Relaxed structures from a DFT study of gaseous VCl2; name: vanadium dichloride

They can include metastable forms and fragments. An ion may have rearranged or come apart. Learned potentials proposed many of the starting structures.

The neutral form of VCl2 (2 Cl and 1 V atoms, quartet), relaxed in ωB97X-D3(BJ):
3
pbc="F F F"
V 0.001 0 0
Cl -1.011 1.14 1.593
Cl 1.011 -1.14 -1.593

The cation of VCl2 (2 Cl and 1 V atoms, charge +1, triplet), relaxed in ωB97X-D3(BJ):
3
pbc="F F F"
V 0.456 0.295 0.086
Cl -1.121 0.833 1.327
Cl 0.665 -1.128 -1.414

The anion of VCl2 (2 Cl and 1 V atoms, charge -1, quintet), relaxed in ωB97X-D3(BJ):
3
pbc="F F F"
V 0 0 0
Cl -1.074 1.2 1.701
Cl 1.074 -1.2 -1.701
